Relaxed structures: Pm-3m Pd3Sn(100) on R3c BaB2O4(11-20)

11 cells of Pd3Sn(100) on 2 of BaB2O4(11-20), with [031] along [0001]; the film is strained by +4.6% and −1.8% in the plane and −1.5% along its normal. The learned potential PET-MAD placed the film on the substrate, for up to three pairs of terminations. DFT then relaxed up to 6 Å on each side of the interface, with the rest of the substrate held and the rest of the film rigid, and the same atoms of each slab alone.

The strained slab of Pm-3m Pd3Sn(100) alone (99 Pd and 33 Sn atoms), relaxed in r2SCAN+rVV10:
132
Lattice="6.1898 10.797 0 -10.4925 10.797 0 0 0 23.04" pbc="T T F"
Pd 0.076 1.576 6.692
Pd 0.801 5.52 6.694
Pd -3.174 6.475 6.693
Pd -7.171 7.478 6.692
Pd 1.547 9.419 6.693
Pd -2.452 10.428 6.692
Pd -6.433 11.395 6.693
Pd 2.266 13.379 6.693
Pd -1.708 14.334 6.693
Pd -5.702 15.329 6.692
Pd -4.967 19.252 6.694
Sn -1.557 4.041 6.762
Sn 3.166 6.982 6.763
Sn -0.818 7.957 6.761
Sn -4.809 8.947 6.76
Sn -8.794 9.925 6.762
Sn 3.904 10.902 6.76
Sn -0.089 11.894 6.761
Sn -4.072 12.868 6.762
Sn -8.059 13.851 6.76
Sn 0.651 15.81 6.762
Sn -3.339 16.798 6.76
Pd -1.923 2.072 8.623
Pd 0.438 3.546 8.613
Pd -3.548 4.528 8.633
Pd 2.798 5.017 8.63
Pd -1.187 5.999 8.639
Pd -5.173 6.981 8.625
Pd 1.174 7.471 8.63
Pd -2.813 8.453 8.61
Pd 3.535 8.944 8.637
Pd -6.802 9.436 8.624
Pd -0.453 9.926 8.623
Pd 5.895 10.416 8.624
Pd -4.441 10.906 8.635
Pd 1.907 11.398 8.607
Pd -8.426 11.889 8.633
Pd -2.081 12.381 8.628
Pd -6.065 13.361 8.617
Pd 0.28 13.851 8.64
Pd -3.705 14.834 8.627
Pd -1.344 16.305 8.614
Pd -5.333 17.288 8.622
Pd -2.972 18.759 8.633
Pd 0.071 1.586 10.531
Pd 0.808 5.504 10.534
Pd -3.183 6.498 10.533
Pd -7.166 7.469 10.531
Pd 1.539 9.443 10.531
Pd -2.444 10.411 10.531
Pd -6.433 11.4 10.534
Pd 2.278 13.353 10.533
Pd -1.714 14.348 10.534
Pd -5.698 15.323 10.531
Pd -4.964 19.25 10.535
Sn -1.555 4.034 10.671
Sn 3.166 6.979 10.672
Sn -0.821 7.964 10.671
Sn -4.808 8.942 10.67
Sn -8.794 9.925 10.672
Sn 3.9 10.908 10.67
Sn -0.087 11.886 10.671
Sn -4.074 12.87 10.671
Sn -8.061 13.851 10.67
Sn 0.647 15.816 10.672
Sn -3.339 16.795 10.67
Pd -1.92 2.071 12.532
Pd 0.437 3.547 12.532
Pd -3.55 4.529 12.532
Pd 2.801 5.016 12.532
Pd -1.186 5.997 12.532
Pd -5.173 6.979 12.532
Pd 1.171 7.473 12.532
Pd -2.816 8.455 12.532
Pd 3.535 8.942 12.532
Pd -6.803 9.436 12.532
Pd -0.452 9.923 12.532
Pd 5.893 10.418 12.532
Pd -4.439 10.905 12.532
Pd 1.906 11.399 12.532
Pd -8.426 11.886 12.532
Pd -2.082 12.381 12.532
Pd -6.069 13.363 12.532
Pd 0.282 13.849 12.532
Pd -3.705 14.831 12.532
Pd -1.347 16.307 12.532
Pd -5.334 17.289 12.532
Pd -2.97 18.757 12.532
Pd 0.075 1.584 14.454
Sn -1.553 4.037 14.537
Pd 0.81 5.511 14.454
Pd -3.177 6.492 14.454
Sn 3.168 6.981 14.537
Pd -7.164 7.474 14.454
Sn -0.819 7.963 14.537
Sn -4.806 8.944 14.537
Pd 1.544 9.437 14.454
Sn -8.793 9.926 14.537
Pd -2.443 10.418 14.454
Sn 3.902 10.907 14.537
Pd -6.43 11.4 14.454
Sn -0.085 11.889 14.537
Sn -4.072 12.87 14.537
Pd 2.278 13.363 14.454
Sn -8.059 13.852 14.537
Pd -1.709 14.344 14.454
Pd -5.696 15.326 14.454
Sn 0.65 15.815 14.537
Sn -3.337 16.797 14.537
Pd -4.962 19.252 14.454
Pd -1.92 2.072 16.334
Pd 0.439 3.549 16.346
Pd -3.548 4.53 16.346
Pd 2.801 5.016 16.334
Pd -1.186 5.998 16.334
Pd -5.173 6.98 16.334
Pd 1.174 7.475 16.346
Pd -2.813 8.456 16.346
Pd 3.535 8.943 16.334
Pd -6.8 9.438 16.346
Pd -0.452 9.924 16.334
Pd 5.895 10.419 16.346
Pd -4.439 10.906 16.334
Pd 1.908 11.401 16.346
Pd -8.426 11.887 16.334
Pd -2.079 12.383 16.346
Pd -6.066 13.364 16.346
Pd 0.283 13.85 16.334
Pd -3.704 14.832 16.334
Pd -1.345 16.309 16.346
Pd -5.332 17.29 16.346
Pd -2.97 18.758 16.334
